Relaxed point defects in K3SbTe3 (P213)

Each is one defect in a periodic cell, named by the atoms that it adds and removes. Nearby atoms may have rearranged, and its site needn't be the most stable one. Unless it was free, the lattice is the bulk crystal's, which may come from another functional.

One Te vacancy (K24Sb8Te23, charge +2), relaxed in r2SCAN+rVV10:
55
Lattice="10.3032 10.3032 0 10.3032 0 -10.3032 0 10.3032 -10.3032" pbc="T T T"
K 11.089 11.003 -19.974
Sb 17.549 18.289 -18.409
Te 16.72 15.446 -18.019
Sb 13.985 13.829 -17.709
K 11.052 9.49 -16.233
K 19.894 16.119 -16.191
Te 7.652 8.907 -15.822
Te 12.902 16.764 -15.291
K 14.69 19.852 -14.755
K 14.802 9.613 -14.731
K 16.266 16.224 -14.635
Te 15.778 12.859 -14.027
K 12.275 13.685 -13.457
Sb 7.963 12.394 -13.192
Sb 18.429 12.543 -13.172
Te 8.954 15.012 -12.984
Te 8.973 4.906 -12.918
Te 11.711 10.112 -12.916
Sb 12.517 7.432 -12.61
Sb 12.532 17.578 -12.585
K 8.502 8.516 -12.101
Te 4.856 7.692 -11.71
Te 15.176 7.729 -11.744
K 14.703 11.093 -11.069
K 5.832 14.753 -11.066
K 4.323 11.053 -11.009
K 16.17 14.745 -11
Te 7.656 11.661 -10.511
Te 18.098 11.724 -10.482
Te 12.901 14.071 -10.009
Te 12.844 3.963 -9.869
K 9.439 4.47 -9.632
K 10.978 11.024 -9.631
K 9.507 14.594 -9.585
Te 10.014 7.75 -8.917
Te 9.881 18.002 -8.948
K 13.603 7.191 -8.589
K 3.457 6.861 -8.49
Sb 7.367 8.004 -8.055
Te 6.626 5.307 -7.71
Te 13.977 10.538 -7.725
Te 3.675 11.049 -7.49
Sb 13.217 13.215 -7.361
K 6.656 1.823 -6.935
K 7.16 11.977 -6.855
Te 10.564 12.882 -6.549
K 9.624 5.851 -5.866
K 11.065 9.505 -5.94
Te 7.73 8.806 -5.395
Te 2.561 6.628 -4.981
K 5.907 5.864 -4.375
Te 5.3 2.509 -3.684
K 1.826 3.398 -3.428
Te 11.686 9.934 -2.567
K 8.457 8.48 -1.856

One Te vacancy (K24Sb8Te23, charge +1, atomic moments summing to 0.5 μB), loosely relaxed in r2SCAN+rVV10:
55
Lattice="10.3032 10.3032 0 10.3032 0 -10.3032 0 10.3032 -10.3032" pbc="T T T"
K 11.056 11.026 -19.942
Sb 17.722 18.407 -18.432
Te 16.811 15.755 -18.05
Sb 13.822 13.376 -17.815
K 11.059 9.495 -16.21
K 19.889 16.173 -16.209
Te 7.711 9 -15.779
Te 12.87 16.828 -15.227
K 14.788 9.59 -14.728
K 16.249 16.252 -14.678
K 14.714 19.868 -14.749
Te 15.762 12.852 -14.035
K 12.266 13.714 -13.53
Sb 7.974 12.434 -13.21
Sb 18.414 12.548 -13.174
Te 8.97 15.057 -12.967
Te 8.956 4.909 -12.913
Te 11.73 10.109 -12.874
Sb 12.537 7.421 -12.576
Sb 12.5 17.658 -12.55
K 8.506 8.52 -12.127
Te 4.848 7.71 -11.692
Te 15.187 7.732 -11.706
K 14.678 11.101 -11.067
K 4.293 11.075 -11.036
K 5.826 14.749 -11.004
K 16.168 14.766 -11.006
Te 7.655 11.672 -10.535
Te 18.059 11.72 -10.489
Te 12.809 3.786 -10.008
Te 12.909 14.089 -10.012
K 9.458 4.442 -9.608
K 10.964 11.043 -9.617
K 9.509 14.682 -9.54
Te 10.01 7.759 -8.928
Te 10.099 18.06 -8.926
K 3.431 6.926 -8.491
K 13.665 7.017 -8.528
Sb 7.361 8.017 -8.046
Te 6.585 5.322 -7.693
Te 13.952 10.524 -7.727
Te 3.594 10.581 -7.62
Sb 13.199 13.206 -7.367
K 6.659 1.776 -6.958
K 7.027 12.027 -6.908
Te 10.542 12.892 -6.538
K 9.645 5.816 -5.896
K 11.083 9.51 -5.928
Te 7.745 8.831 -5.39
Te 2.57 6.591 -4.936
K 5.923 5.893 -4.345
Te 5.319 2.542 -3.708
K 1.8 3.378 -3.382
Te 11.691 10.024 -2.567
K 8.506 8.467 -1.788

One Te vacancy (K24Sb8Te23, charge -1, atomic moments summing to 0.4 μB), relaxed in r2SCAN+rVV10:
55
Lattice="10.3032 10.3032 0 10.3032 0 -10.3032 0 10.3032 -10.3032" pbc="T T T"
K 11.096 10.986 -19.963
Sb 17.774 18.419 -18.415
Te 16.848 15.792 -18.06
Sb 13.162 13.04 -17.627
K 11.12 9.634 -16.275
K 19.915 16.195 -16.171
Te 7.762 9.009 -15.748
Te 12.886 16.797 -15.269
K 14.776 9.597 -14.775
K 14.736 19.866 -14.766
K 16.25 16.237 -14.696
Te 15.75 12.86 -13.992
K 12.186 13.683 -13.604
Sb 18.409 12.547 -13.152
Sb 7.943 12.611 -13.066
Te 8.922 4.925 -12.903
Te 11.735 10.103 -12.895
Te 9.066 15.298 -12.894
Sb 12.56 7.417 -12.555
Sb 12.47 17.608 -12.597
K 8.485 8.631 -12.128
Te 4.864 7.691 -11.754
Te 15.225 7.724 -11.714
K 4.36 11.056 -11.087
K 14.699 11.077 -11.061
K 5.837 14.713 -11.004
K 16.176 14.777 -10.984
Te 18.082 11.73 -10.459
Te 7.685 11.638 -10.375
Te 12.872 3.677 -10.006
Te 12.919 14.04 -10.026
K 9.565 4.425 -9.6
K 10.976 11.047 -9.607
K 9.527 14.681 -9.523
Te 10.073 7.76 -8.949
Te 10.16 18.055 -8.866
K 13.646 6.839 -8.531
K 3.427 6.907 -8.506
Sb 7.407 8.116 -8.119
Te 3.706 10.367 -7.761
Te 6.65 5.382 -7.722
Te 13.976 10.472 -7.742
Sb 13.23 13.166 -7.346
K 6.659 12.197 -7.01
K 6.699 1.807 -6.917
Te 10.563 12.896 -6.519
K 11.071 9.519 -5.969
K 9.617 5.879 -5.867
Te 7.724 8.959 -5.463
Te 2.579 6.572 -4.903
K 5.966 5.903 -4.354
Te 5.258 2.555 -3.783
K 1.814 3.374 -3.313
Te 11.675 9.985 -2.617
K 8.532 8.471 -1.753

One Sb vacancy (K24Sb7Te24, charge -3), relaxed in r2SCAN+rVV10:
55
Lattice="10.3032 10.3032 0 10.3032 0 -10.3032 0 10.3032 -10.3032" pbc="T T T"
K 11.359 11.335 -19.549
Sb 17.702 18.386 -18.334
Te 16.879 15.716 -18.068
Te 10.036 12.858 -16.597
K 11.177 9.618 -16.199
K 19.935 16.181 -16.144
Te 7.725 8.84 -15.654
Te 12.845 16.895 -15.212
K 14.718 9.517 -14.735
K 16.221 16.217 -14.69
K 14.768 19.93 -14.729
Te 15.705 12.853 -14.018
K 12.084 13.536 -13.904
Sb 8.272 12.619 -13.475
Sb 18.386 12.58 -13.229
Te 8.865 4.945 -12.881
Te 8.987 15.299 -12.894
Te 11.793 9.971 -12.81
Sb 12.567 17.678 -12.53
Sb 12.595 7.149 -12.327
K 8.593 8.57 -12.036
Te 4.941 7.711 -11.768
Te 15.28 7.707 -11.632
K 14.709 11.046 -11.08
K 5.866 14.709 -11.091
K 4.408 11.165 -10.989
K 16.197 14.773 -10.967
Te 7.797 11.774 -10.661
Te 12.865 3.997 -10.576
Te 18.141 11.734 -10.563
Te 12.893 13.988 -10.114
K 10.975 10.97 -9.631
K 9.524 14.697 -9.56
K 9.628 4.397 -9.436
Te 10.064 18.143 -8.882
Te 9.955 7.788 -8.834
K 13.501 6.683 -8.533
K 3.243 6.854 -8.52
Sb 7.119 8.277 -7.988
Te 6.405 5.549 -7.719
Te 4.043 10.004 -7.748
Te 13.988 10.527 -7.714
Sb 13.206 13.216 -7.424
K 6.71 12.085 -7.082
K 6.873 1.788 -7.045
Te 10.526 12.893 -6.615
K 9.516 5.866 -5.901
K 11.049 9.526 -5.91
Te 7.716 8.982 -5.309
Te 2.559 6.437 -4.748
K 5.948 5.955 -4.337
Te 5.545 2.561 -3.881
K 1.804 3.261 -3.445
Te 11.757 10.054 -2.458
K 8.551 8.544 -1.767

One Sb vacancy (K24Sb7Te24, charge -2, atomic moments summing to 0.5 μB), loosely relaxed in r2SCAN+rVV10:
55
Lattice="10.3032 10.3032 0 10.3032 0 -10.3032 0 10.3032 -10.3032" pbc="T T T"
K 11.281 11.205 -19.728
Sb 17.727 18.393 -18.338
Te 16.871 15.739 -18.047
Te 10.338 12.874 -16.826
K 11.181 9.605 -16.246
K 19.928 16.173 -16.138
Te 7.745 8.874 -15.664
Te 12.849 16.877 -15.203
K 14.729 9.575 -14.749
K 16.223 16.231 -14.678
K 14.756 19.912 -14.735
Te 15.692 12.875 -14.041
K 12.07 13.541 -13.903
Sb 8.155 12.581 -13.269
Sb 18.37 12.576 -13.235
Te 8.875 4.935 -12.875
Te 8.97 15.25 -12.863
Te 11.756 10.013 -12.837
Sb 12.558 17.679 -12.527
Sb 12.556 7.279 -12.43
K 8.542 8.546 -12.115
Te 4.923 7.732 -11.734
Te 15.232 7.74 -11.666
K 14.704 11.079 -11.092
K 4.346 11.191 -11.041
K 5.825 14.744 -11.036
K 16.182 14.764 -10.977
Te 7.744 11.741 -10.596
Te 18.113 11.717 -10.58
Te 12.909 3.845 -10.36
Te 12.881 13.992 -10.104
K 10.976 10.976 -9.627
K 9.632 4.364 -9.471
K 9.523 14.705 -9.527
Te 9.886 7.792 -8.892
Te 10.084 18.111 -8.884
K 13.545 6.71 -8.549
K 3.276 6.877 -8.515
Sb 7.173 8.182 -7.963
Te 3.989 10.203 -7.751
Te 6.432 5.483 -7.694
Te 14.002 10.517 -7.719
Sb 13.203 13.2 -7.422
K 6.971 1.747 -6.986
K 6.782 12.12 -7.008
Te 10.532 12.876 -6.591
K 9.554 5.816 -5.899
K 11.071 9.508 -5.914
Te 7.74 8.947 -5.321
Te 2.568 6.509 -4.82
K 5.951 5.963 -4.312
Te 5.498 2.559 -3.831
K 1.796 3.331 -3.359
Te 11.738 10.04 -2.508
K 8.56 8.539 -1.744

One interstitial Te atom (K24Sb8Te25, charge -2), loosely relaxed in r2SCAN+rVV10:
57
Lattice="10.3032 10.3032 0 10.3032 0 -10.3032 0 10.3032 -10.3032" pbc="T T T"
K 10.979 11.002 -19.943
Te 16.734 15.281 -17.931
Sb 18.234 17.876 -17.866
Sb 13.287 13.292 -17.743
Te 10.579 12.893 -16.92
K 11.082 9.519 -16.352
K 20.053 15.996 -16.063
Te 7.784 9.164 -15.307
Te 12.871 16.895 -15.195
K 14.733 9.66 -14.751
K 14.747 19.933 -14.788
K 16.266 16.366 -14.684
Te 15.558 13.016 -14.098
K 12.04 13.744 -13.701
Sb 18.311 12.811 -13.51
Sb 7.995 12.472 -13.336
Te 11.658 10.211 -13
Te 8.926 5.09 -12.865
Te 8.86 15.186 -12.899
Sb 12.189 7.447 -12.816
Sb 12.482 17.736 -12.484
K 8.527 8.532 -12.032
Te 14.755 7.689 -11.747
Te 4.858 7.756 -11.683
K 4.355 11.126 -11.121
K 14.606 11.146 -11.139
K 5.854 14.823 -10.994
K 16.138 14.778 -11.029
Te 18.052 11.759 -10.944
Te 7.708 11.695 -10.642
Te 12.876 3.773 -10.111
Te 12.824 14.089 -10.086
K 10.987 11.028 -9.652
K 9.524 4.345 -9.552
K 9.462 14.677 -9.511
Te 16.718 8.966 -9.273
Te 10.518 17.955 -9.087
Te 10.089 7.72 -8.887
K 3.48 6.929 -8.504
K 13.855 6.95 -8.412
Sb 7.421 8.01 -8.048
Te 6.585 5.345 -7.705
Te 3.777 10.61 -7.747
Te 13.99 10.771 -7.736
Sb 13.062 13.365 -7.369
K 6.996 1.581 -7.102
K 6.954 11.994 -6.916
Te 10.433 12.815 -6.539
K 11.109 9.508 -5.95
K 9.62 5.821 -5.84
Te 7.732 8.865 -5.383
Te 2.602 6.587 -5.091
K 5.91 5.961 -4.334
Te 5.33 2.61 -3.816
K 1.815 3.397 -3.365
Te 11.713 10.105 -2.606
K 8.583 8.417 -1.67

One interstitial Te atom (K24Sb8Te25, charge -1, atomic moments summing to 0.6 μB), loosely relaxed in r2SCAN+rVV10:
57
Lattice="10.3032 10.3032 0 10.3032 0 -10.3032 0 10.3032 -10.3032" pbc="T T T"
K 10.956 11 -19.94
Te 16.829 15.367 -17.88
Sb 18.178 17.914 -17.932
Sb 13.255 13.25 -17.733
Te 10.572 12.887 -16.913
K 11.136 9.53 -16.326
K 20.054 16.008 -16.046
Te 7.835 9.032 -15.422
Te 12.882 16.89 -15.198
K 14.738 9.652 -14.754
K 14.758 19.924 -14.808
K 16.259 16.34 -14.626
Te 15.578 13.006 -14.121
K 12.059 13.731 -13.693
Sb 18.329 12.81 -13.509
Sb 8.018 12.518 -13.269
Te 11.637 10.2 -12.995
Te 8.93 5.089 -12.855
Te 8.874 15.193 -12.884
Sb 12.178 7.438 -12.817
Sb 12.523 17.726 -12.521
K 8.533 8.538 -12.031
Te 14.748 7.688 -11.759
Te 4.881 7.773 -11.699
K 14.575 11.183 -11.169
K 4.349 11.134 -11.127
K 5.856 14.841 -10.983
K 16.139 14.78 -11.028
Te 18.043 11.762 -10.946
Te 7.692 11.709 -10.597
Te 12.891 3.77 -10.09
Te 12.82 14.114 -10.083
K 9.528 4.354 -9.554
K 10.989 11.024 -9.642
K 9.474 14.621 -9.509
Te 16.664 8.97 -9.328
Te 10.417 17.913 -8.975
Te 10.097 7.72 -8.884
K 3.475 6.93 -8.509
K 13.812 6.955 -8.431
Sb 7.427 8.013 -8.052
Te 3.759 10.582 -7.763
Te 6.591 5.348 -7.716
Te 13.987 10.792 -7.735
Sb 13.058 13.385 -7.365
K 6.977 1.622 -7.097
K 6.95 11.993 -6.916
Te 10.431 12.826 -6.542
K 11.103 9.521 -5.947
K 9.619 5.827 -5.845
Te 7.736 8.851 -5.382
Te 2.604 6.585 -5.09
K 5.905 5.949 -4.353
Te 5.366 2.588 -3.807
K 1.814 3.395 -3.372
Te 11.72 10.087 -2.595
K 8.577 8.441 -1.711

One interstitial K atom (K25Sb8Te24, charge +1), relaxed in r2SCAN+rVV10:
57
Lattice="10.3032 10.3032 0 10.3032 0 -10.3032 0 10.3032 -10.3032" pbc="T T T"
K 11.032 10.967 -19.945
Te 16.82 15.986 -18.058
Sb 17.845 18.633 -17.937
Sb 13.15 13.191 -17.634
Te 10.482 12.838 -16.82
K 11.165 9.548 -16.216
K 19.862 16.076 -16.088
Te 7.927 8.916 -15.299
Te 12.803 16.844 -15.131
K 14.876 19.835 -14.782
K 14.672 9.54 -14.713
K 16.191 16.194 -14.641
Te 15.61 12.837 -14.061
K 12.016 13.672 -13.618
Sb 18.278 12.492 -13.29
Sb 8.097 12.64 -13.153
Te 11.59 10.1 -12.88
Te 8.869 4.792 -12.83
Te 8.844 15.359 -12.776
Sb 12.107 7.354 -12.703
Sb 12.57 17.774 -12.499
K 8.457 8.491 -11.912
Te 14.704 7.537 -11.734
Te 4.927 7.633 -11.669
K 14.577 10.992 -11.107
K 4.48 11.017 -10.999
K 5.694 14.592 -10.954
K 16.129 14.622 -10.992
Te 18.001 11.419 -10.683
Te 7.781 11.772 -10.497
Te 12.816 3.689 -9.996
Te 12.883 13.982 -10.036
K 11.015 10.934 -9.56
K 9.453 4.224 -9.493
K 9.592 14.651 -9.419
Te 10.061 7.598 -8.904
Te 10.107 18.078 -8.721
K 3.336 6.915 -8.507
K 13.52 6.87 -8.423
Sb 7.357 7.917 -8.232
Te 6.486 5.299 -7.727
Te 14.065 10.519 -7.712
Te 3.74 10.555 -7.67
Sb 13.222 13.187 -7.363
K 6.939 1.768 -6.924
K 6.902 12.147 -6.933
Te 10.564 12.824 -6.509
K 11.117 9.483 -5.999
K 9.522 5.795 -5.84
Te 7.6 8.885 -5.621
Te 2.479 6.541 -4.996
K 5.824 5.901 -4.379
Te 5.444 2.523 -3.714
K 1.832 3.405 -3.344
K 9.027 9.007 -2.653
Te 12.061 10.213 -2.641
K 7.402 7.409 -0.414

One interstitial Sb atom (K24Sb9Te24, charge +2, atomic moments summing to 0.5 μB), loosely relaxed in r2SCAN+rVV10:
57
Lattice="10.3032 10.3032 0 10.3032 0 -10.3032 0 10.3032 -10.3032" pbc="T T T"
Sb 17.651 18.241 -18.47
Te 16.897 15.631 -17.99
Sb 13.411 13.198 -17.668
Te 10.815 12.991 -16.71
K 11.231 9.533 -16.201
K 20.011 16.272 -16.232
Te 7.729 9.027 -15.879
Te 12.837 16.998 -15.097
K 16.252 16.375 -14.708
K 14.81 19.95 -14.688
K 14.902 9.625 -14.599
Te 15.559 13.036 -14.249
Sb 18.316 12.81 -13.744
K 12.12 13.719 -13.546
Sb 8.037 12.561 -13.217
Te 8.925 5.058 -13.009
Te 11.801 10.07 -12.874
Te 8.934 15.188 -12.92
Sb 12.535 7.38 -12.584
Sb 12.645 17.642 -12.406
K 8.653 8.559 -12.156
Te 4.998 7.639 -11.689
Te 15.165 7.661 -11.626
Te 18.129 11.679 -11.23
K 14.726 11.092 -11.114
K 16.253 14.681 -11.11
K 4.79 10.895 -10.957
K 5.915 14.742 -10.933
Te 7.987 11.745 -10.547
Te 12.93 3.227 -10.199
Te 12.989 14.054 -10.106
Sb 1.417 10.846 -10.013
K 9.65 4.289 -9.689
K 11.179 10.972 -9.592
K 9.651 14.728 -9.566
Te 10.099 18.146 -9.016
Te 10.215 7.667 -8.945
K 3.474 6.859 -8.472
K 13.714 6.98 -8.406
K 8.802 0.678 -8.245
Sb 7.544 8.002 -8.139
Te 6.672 5.351 -7.803
Te 14.147 10.611 -7.69
Te 3.87 10.518 -7.603
Sb 13.276 13.285 -7.436
K 7.09 12.037 -7.009
Te 10.643 12.958 -6.595
K 6.487 2.188 -6.489
K 11.125 9.602 -5.967
K 9.662 5.869 -5.878
Te 7.797 8.889 -5.483
Te 2.663 6.61 -4.95
K 5.965 5.927 -4.372
K 1.778 3.513 -3.453
Te 5.272 2.604 -3.448
Te 11.762 10.101 -2.447
K 8.511 8.384 -1.931

Te in place of one K atom (K23Sb8Te25, charge +1), relaxed in r2SCAN+rVV10:
56
Lattice="10.3032 10.3032 0 10.3032 0 -10.3032 0 10.3032 -10.3032" pbc="T T T"
K 10.994 10.934 -19.907
Sb 17.598 18.529 -18.104
Sb 13.257 13.187 -17.755
Te 16.622 15.869 -17.256
Te 10.608 12.855 -16.911
K 11.266 9.512 -16.265
K 19.944 16.275 -16.139
Te 7.956 9.37 -15.702
Te 13.099 16.787 -15.202
K 14.803 9.425 -14.795
K 14.924 19.839 -14.766
Te 16.14 16.415 -14.391
Te 15.555 12.659 -14.105
K 12.097 13.575 -13.67
Sb 18.175 12.597 -13.362
Sb 8.094 12.548 -13.186
Te 8.337 5.214 -13.119
Te 11.776 10.003 -12.86
Te 8.979 15.2 -12.857
Sb 12.486 17.606 -12.558
Sb 12.564 7.342 -12.494
K 8.523 8.648 -12.127
Te 4.866 7.569 -11.706
Te 15.236 7.665 -11.663
K 4.391 11.042 -11.124
K 14.695 11.011 -11.052
K 16.013 14.638 -11.012
K 5.887 14.75 -10.913
Te 18.087 11.795 -10.682
Te 7.718 11.746 -10.504
Te 12.899 3.714 -10.122
Te 12.822 14.009 -10.044
K 9.512 4.422 -9.657
K 11.005 10.988 -9.591
K 9.529 14.618 -9.483
Te 10.099 7.72 -8.931
Te 9.832 17.978 -8.882
K 3.303 6.862 -8.455
K 13.596 6.962 -8.547
Sb 7.443 8.076 -8.086
Te 6.556 5.434 -7.774
Te 3.79 10.51 -7.779
Te 14.047 10.573 -7.681
Sb 13.194 13.229 -7.369
K 6.882 1.98 -7.031
K 6.938 12.036 -6.914
Te 10.538 12.909 -6.495
K 9.695 5.824 -5.873
K 11.145 9.527 -5.946
Te 7.804 8.869 -5.42
Te 2.597 6.458 -4.843
K 5.997 5.9 -4.369
Te 5.446 2.568 -3.73
K 1.91 3.273 -3.395
Te 11.764 9.97 -2.58
K 8.476 8.519 -1.809

Te in place of one K atom (K23Sb8Te25, charge +3), relaxed in r2SCAN+rVV10:
56
Lattice="10.3032 10.3032 0 10.3032 0 -10.3032 0 10.3032 -10.3032" pbc="T T T"
K 10.949 10.956 -19.953
Sb 17.409 18.303 -18.169
Sb 13.122 13.148 -17.775
Te 16.636 15.619 -17.569
Te 10.458 12.86 -16.926
K 11 9.519 -16.152
K 20.033 16.128 -16.237
Te 7.506 8.562 -15.397
Te 13.333 16.644 -15.295
K 14.775 9.651 -14.752
K 14.665 20.019 -14.759
Te 16.295 16.294 -14.6
Te 15.581 13.35 -14.249
K 11.956 13.524 -13.653
Sb 18.286 12.738 -13.545
Sb 8.12 12.592 -13.168
Te 8.564 5.194 -13.102
Te 11.811 10.104 -12.833
Te 8.965 15.255 -12.829
Sb 12.717 17.354 -12.593
Sb 12.58 7.426 -12.474
Te 5.182 7.474 -12.039
K 8.715 8.694 -11.891
Te 15.248 7.756 -11.646
K 4.433 10.99 -11.086
K 14.676 11.109 -11.038
Te 18.109 11.765 -10.967
K 16.138 14.647 -10.86
K 5.842 14.768 -10.945
Te 7.747 11.792 -10.5
Te 12.851 3.668 -10.146
Te 12.87 14.097 -10.021
K 9.505 4.44 -9.607
K 11.038 11.038 -9.544
K 9.542 14.671 -9.475
Te 10.104 7.744 -8.792
Te 9.693 18.1 -8.812
K 13.532 6.94 -8.641
K 3.322 6.908 -8.368
Sb 7.434 8.123 -8.004
Te 6.544 5.488 -7.684
Te 3.656 10.477 -7.731
Te 14.09 10.599 -7.71
Sb 13.25 13.262 -7.357
K 6.937 11.971 -7.063
K 6.902 1.937 -6.924
Te 10.601 12.867 -6.483
K 11.128 9.536 -5.91
K 9.646 5.846 -5.82
Te 7.766 8.964 -5.339
Te 2.599 6.589 -4.822
K 5.969 5.975 -4.315
Te 5.472 2.597 -3.714
K 1.95 3.375 -3.395
Te 11.793 9.646 -2.472
K 8.465 8.438 -1.841

Te in place of one K atom (K23Sb8Te25, charge -1), relaxed in r2SCAN+rVV10:
56
Lattice="10.3032 10.3032 0 10.3032 0 -10.3032 0 10.3032 -10.3032" pbc="T T T"
K 10.993 10.95 -19.8
Sb 17.772 18.062 -19
Te 16.878 15.656 -17.927
Sb 13.203 13.209 -17.614
Te 10.529 12.899 -16.807
Te 17.487 19.752 -16.747
K 10.952 9.536 -16.102
K 19.903 16.149 -16.096
Te 12.889 16.854 -15.148
K 14.826 9.553 -14.693
K 14.854 19.805 -14.555
K 16.229 16.177 -14.488
Te 8.157 8.537 -14.36
Te 15.764 12.8 -13.966
K 12.135 13.678 -13.634
Sb 8.098 12.425 -13.113
Sb 18.425 12.424 -13.107
Te 11.929 10.199 -12.851
Te 8.963 4.754 -12.831
Te 8.914 15.146 -12.82
Sb 12.467 7.492 -12.481
Sb 12.388 17.664 -12.481
Te 15.168 7.672 -11.623
Te 4.688 7.62 -11.549
K 4.386 11.003 -10.988
K 14.737 11.067 -10.979
K 16.218 14.746 -10.955
K 5.872 14.693 -10.942
Te 7.714 11.675 -10.45
Te 18.058 11.668 -10.401
Te 12.91 3.694 -9.987
Te 12.899 14.042 -10.036
K 11.002 10.94 -9.619
K 9.569 4.405 -9.483
K 9.538 14.556 -9.49
Te 10.235 17.884 -8.896
Te 10.25 7.7 -8.76
K 3.34 6.898 -8.356
K 13.696 6.911 -8.388
Sb 7.608 8.251 -8.078
Te 6.579 5.658 -7.742
Te 3.681 10.527 -7.605
Te 14.023 10.647 -7.612
Sb 13.133 13.273 -7.354
K 6.727 2.399 -7.017
K 6.901 12.098 -6.896
Te 10.498 12.854 -6.501
K 9.62 5.885 -5.767
K 11.174 9.536 -5.846
Te 7.808 8.971 -5.356
Te 2.568 6.566 -4.814
K 5.945 5.93 -4.294
Te 5.436 2.509 -3.681
K 1.848 3.345 -3.329
Te 11.732 10.09 -2.492
K 8.574 8.517 -1.858

Te in place of one K atom (K23Sb8Te25, charge -3), loosely relaxed in r2SCAN+rVV10:
56
Lattice="10.3032 10.3032 0 10.3032 0 -10.3032 0 10.3032 -10.3032" pbc="T T T"
K 10.999 10.979 -19.818
Sb 17.623 18.303 -18.871
Te 16.8 15.684 -18.061
Sb 13.222 13.238 -17.681
Te 10.548 12.945 -16.879
Te 7.462 9.011 -16.259
K 19.803 16.337 -16.127
K 10.841 9.559 -15.965
Te 12.891 16.923 -15.18
K 14.8 19.898 -14.66
K 14.802 9.542 -14.607
K 16.341 16.317 -14.641
Te 15.676 12.837 -13.97
K 12.199 13.737 -13.703
Te 8.837 4.522 -13.053
Sb 18.268 12.052 -13.112
Sb 8.093 12.368 -13.086
Te 9.031 7.759 -13.002
Te 8.973 15.051 -12.892
Te 11.986 10.432 -12.821
Sb 11.8 7.64 -12.593
Sb 12.449 17.718 -12.502
Te 15.454 7.721 -11.673
Te 4.793 7.68 -11.641
K 4.4 11.044 -10.995
K 14.815 10.985 -10.962
K 16.237 14.731 -11.029
K 5.88 14.8 -11.021
Te 7.688 11.774 -10.387
Te 18.065 11.703 -10.309
Te 12.902 3.692 -10.061
Te 12.909 14.053 -10.065
K 9.542 4.486 -9.673
K 10.952 10.959 -9.621
K 9.523 14.684 -9.506
Te 10.142 18.002 -8.989
K 13.731 6.986 -8.751
Te 10.29 7.696 -8.684
K 3.302 6.927 -8.398
Sb 7.571 8.106 -8.171
Te 6.577 5.491 -7.738
Te 3.681 10.546 -7.606
Te 13.999 10.622 -7.613
Sb 13.153 13.278 -7.383
K 6.859 1.98 -6.947
K 6.867 12.215 -6.856
Te 10.501 12.953 -6.543
K 9.602 5.884 -5.791
K 11.109 9.594 -5.845
Te 7.736 8.982 -5.492
Te 2.466 6.645 -4.826
K 5.88 5.98 -4.302
Te 5.432 2.544 -3.674
K 1.839 3.423 -3.392
Te 11.746 10.134 -2.506
K 8.5 8.498 -1.832

Te in place of one K atom (K23Sb8Te25, charge +2, atomic moments summing to 0.6 μB), relaxed in r2SCAN+rVV10:
56
Lattice="10.3032 10.3032 0 10.3032 0 -10.3032 0 10.3032 -10.3032" pbc="T T T"
K 10.966 10.943 -19.926
Sb 17.492 18.39 -18.127
Sb 13.181 13.156 -17.75
Te 16.616 15.709 -17.407
Te 10.519 12.868 -16.912
K 11.106 9.527 -16.213
K 19.971 16.2 -16.192
Te 7.742 8.985 -15.551
Te 13.227 16.671 -15.211
K 14.783 9.581 -14.763
K 14.769 19.929 -14.767
Te 16.181 16.369 -14.495
Te 15.587 13.014 -14.219
K 11.999 13.533 -13.644
Sb 18.262 12.695 -13.486
Sb 8.08 12.562 -13.182
Te 8.467 5.212 -13.099
Te 11.788 10.077 -12.847
Te 8.942 15.219 -12.845
Sb 12.566 7.402 -12.506
Sb 12.627 17.472 -12.538
K 8.651 8.657 -11.987
Te 5.062 7.542 -11.879
Te 15.23 7.724 -11.672
K 4.412 11.006 -11.097
K 14.695 11.094 -11.081
Te 18.115 11.779 -10.865
K 16.099 14.642 -10.948
K 5.862 14.771 -10.91
Te 7.733 11.76 -10.505
Te 12.881 3.691 -10.115
Te 12.867 14.065 -10.039
K 9.513 4.431 -9.623
K 11.029 11.02 -9.566
K 9.552 14.632 -9.488
Te 9.749 18.024 -8.862
Te 10.11 7.736 -8.842
K 13.57 6.96 -8.598
K 3.346 6.902 -8.431
Sb 7.437 8.075 -8.038
Te 6.562 5.431 -7.724
Te 3.701 10.481 -7.75
Te 14.08 10.59 -7.715
Sb 13.246 13.252 -7.369
K 6.939 11.983 -7.027
K 6.939 1.867 -6.911
Te 10.591 12.903 -6.493
K 11.131 9.551 -5.928
K 9.67 5.84 -5.833
Te 7.774 8.905 -5.377
Te 2.589 6.558 -4.857
K 5.955 5.932 -4.353
Te 5.422 2.582 -3.701
K 1.881 3.382 -3.372
Te 11.781 9.788 -2.519
K 8.464 8.46 -1.837

K in place of one Te atom (K25Sb8Te23, charge +1), relaxed in r2SCAN+rVV10:
56
Lattice="10.3032 10.3032 0 10.3032 0 -10.3032 0 10.3032 -10.3032" pbc="T T T"
K 11.143 10.966 -19.956
Sb 17.875 18.583 -18.555
Te 16.907 16.001 -18.1
Sb 13.092 12.94 -17.487
K 11.38 9.156 -16.428
K 19.911 16.211 -16.247
Te 7.94 9.296 -15.924
K 9.89 12.334 -15.803
Te 12.904 16.844 -15.227
K 14.822 9.604 -14.772
K 14.812 19.853 -14.845
K 16.272 16.222 -14.726
Te 15.858 12.848 -13.978
K 12.563 13.829 -13.428
Te 9.071 14.746 -13.189
Te 11.746 10.215 -13.102
Sb 7.779 12.238 -13.106
Sb 18.501 12.599 -13.106
Te 8.943 5.002 -12.935
Sb 12.503 7.495 -12.624
Sb 12.572 17.698 -12.559
K 8.55 8.561 -12.163
Te 4.947 7.718 -11.779
Te 15.15 7.74 -11.725
K 4.299 11.05 -11.065
K 14.738 11.086 -11.058
K 5.775 14.751 -10.97
K 16.24 14.801 -10.963
Te 7.6 11.698 -10.401
Te 18.139 11.795 -10.411
Te 12.948 14.073 -9.972
Te 12.9 3.665 -9.831
K 10.957 11.086 -9.755
K 9.511 14.688 -9.661
K 9.619 4.512 -9.649
Te 10.197 18.002 -9.068
Te 10.021 7.858 -8.948
K 3.525 6.895 -8.513
K 13.609 6.874 -8.498
Sb 7.37 8.091 -8.055
Te 3.816 10.359 -7.752
Te 13.819 10.463 -7.781
Te 6.754 5.351 -7.681
Sb 13.081 13.151 -7.325
K 6.341 1.921 -7.128
K 6.643 12.297 -6.979
Te 10.401 12.908 -6.622
K 11.028 9.591 -5.958
K 9.676 6.09 -5.889
Te 7.725 8.954 -5.411
Te 2.629 6.403 -4.868
K 6.013 5.907 -4.342
Te 5.229 2.577 -3.714
K 1.719 3.316 -3.298
Te 11.735 10.037 -2.63
K 8.525 8.622 -1.833
